Relaxed surfaces of V2O5 (P21/m)

Miller indices refer to the conventional cell with roughly a = 6.3 Å, b = 3.6 Å, c = 7.2 Å, beta = 90.1°. A slab's termination, or an adsorbate's site, needn't be the most stable one. Unless it was free, the lattice is the bulk crystal's, which may come from another functional.

A (001) slab (20 O and 8 V atoms), relaxed in r2SCAN+rVV10:
28
Lattice="3.5368 0 0 0 6.2612 0 0 0 28.5911" pbc="T T F"
O 0.884 4.273 7.271
O 0.884 0.276 8.639
V 0.884 4.679 8.773
O 2.653 4.662 9.384
O 0.884 2.782 9.515
V 0.884 1.247 10.06
O 2.653 0.941 10.537
O 0.884 5.375 10.996
V 2.653 5.06 11.47
O 2.653 3.526 12.005
O 0.884 1.649 12.146
V 2.653 1.627 12.753
O 2.653 6.04 12.891
O 2.653 2.024 14.262
O 0.884 4.237 14.329
O 0.884 0.221 15.7
V 0.884 4.634 15.839
O 2.653 4.612 16.445
O 0.884 2.735 16.586
V 0.884 1.201 17.121
O 2.653 0.887 17.595
O 0.884 5.32 18.054
V 2.653 5.014 18.531
O 2.653 3.48 19.076
O 0.884 1.599 19.207
V 2.653 1.582 19.818
O 2.653 5.985 19.952
O 2.653 1.988 21.32

A (001) slab with CO added as an adsorbate (1 C, 41 O and 16 V atoms), relaxed in r2SCAN+rVV10 with the first 30 atoms held:
58
Lattice="-7.0737 0 0 -3.5368 -6.2612 0 0 0 28.5911" pbc="T T F"
O -6.189 -1.988 6.021
O -2.653 -1.988 6.021
O -9.726 -5.985 7.389
O -6.189 -5.985 7.389
V -6.189 -1.582 7.523
V -2.653 -1.582 7.523
O -7.958 -1.599 8.134
O -4.421 -1.599 8.134
O -6.189 -3.48 8.265
O -2.653 -3.48 8.265
V -9.726 -5.014 8.81
V -6.189 -5.014 8.81
O -7.958 -5.32 9.287
O -4.421 -5.32 9.287
O -6.189 -0.887 9.746
O -2.653 -0.887 9.746
V -4.421 -1.201 10.22
V -0.884 -1.201 10.22
O -7.958 -2.735 10.755
O -4.421 -2.735 10.755
O -6.189 -4.612 10.896
O -2.653 -4.612 10.896
V -7.958 -4.634 11.503
V -4.421 -4.634 11.503
O -4.421 -0.221 11.641
O -0.884 -0.221 11.641
O -7.958 -4.237 13.012
O -4.421 -4.237 13.012
O -6.189 -2.024 13.079
O -2.653 -2.024 13.079
O -6.19 -6.037 14.447
O -9.727 -6.04 14.451
V -6.19 -1.626 14.588
V -2.653 -1.624 14.588
O -7.958 -1.649 15.195
O -4.422 -1.649 15.195
O -6.19 -3.525 15.336
O -2.653 -3.524 15.336
V -9.727 -5.058 15.872
V -6.19 -5.059 15.87
O -7.958 -5.373 16.344
O -4.422 -5.373 16.344
O -6.19 -0.943 16.808
O -2.653 -0.938 16.797
V -4.42 -1.248 17.28
V -0.886 -1.248 17.28
O -7.966 -2.779 17.833
O -4.414 -2.779 17.833
O -6.19 -4.652 17.964
O -2.653 -4.668 17.953
V -7.96 -4.675 18.569
V -4.421 -4.676 18.569
O -4.41 -0.272 18.696
O -0.896 -0.272 18.696
O -7.983 -4.289 20.076
O -4.398 -4.289 20.076
O -6.19 -1.907 20.486
C -6.176 -1.312 21.443

A (001) slab with CO added as an adsorbate (1 C, 41 O and 16 V atoms), relaxed in r2SCAN+rVV10 with the first 30 atoms held:
58
Lattice="-7.0737 0 0 -3.5368 -6.2612 0 0 0 28.5911" pbc="T T F"
O -6.189 -1.988 6.021
O -2.653 -1.988 6.021
O -9.726 -5.985 7.389
O -6.189 -5.985 7.389
V -6.189 -1.582 7.523
V -2.653 -1.582 7.523
O -7.958 -1.599 8.134
O -4.421 -1.599 8.134
O -6.189 -3.48 8.265
O -2.653 -3.48 8.265
V -9.726 -5.014 8.81
V -6.189 -5.014 8.81
O -7.958 -5.32 9.287
O -4.421 -5.32 9.287
O -6.189 -0.887 9.746
O -2.653 -0.887 9.746
V -4.421 -1.201 10.22
V -0.884 -1.201 10.22
O -7.958 -2.735 10.755
O -4.421 -2.735 10.755
O -6.189 -4.612 10.896
O -2.653 -4.612 10.896
V -7.958 -4.634 11.503
V -4.421 -4.634 11.503
O -4.421 -0.221 11.641
O -0.884 -0.221 11.641
O -7.958 -4.237 13.012
O -4.421 -4.237 13.012
O -6.189 -2.024 13.079
O -2.653 -2.024 13.079
O -9.737 -6.003 14.35
O -6.17 -6.01 14.505
V -6.191 -1.72 14.605
V -2.65 -1.703 14.604
O -7.955 -1.588 15.21
O -4.423 -1.607 15.209
O -6.224 -3.501 15.341
O -2.614 -3.509 15.308
V -9.683 -5.111 15.727
V -6.239 -5.061 15.874
O -8.001 -5.31 16.383
O -4.371 -5.177 16.424
O -6.206 -0.81 16.786
O -2.642 -0.848 16.836
V -0.889 -1.208 17.311
V -4.431 -1.145 17.285
O -4.44 -2.71 17.846
O -7.941 -2.726 17.908
O -6.197 -4.633 17.986
V -4.368 -4.593 18.21
O -2.648 -4.54 18.356
V -7.891 -4.58 18.692
O -4.42 -0.198 18.717
O -0.875 -0.184 18.689
O -7.696 -4.254 20.221
O -4.7 -4.232 20.345
C -5.146 -5.013 21.102
O -5.551 -5.758 21.875
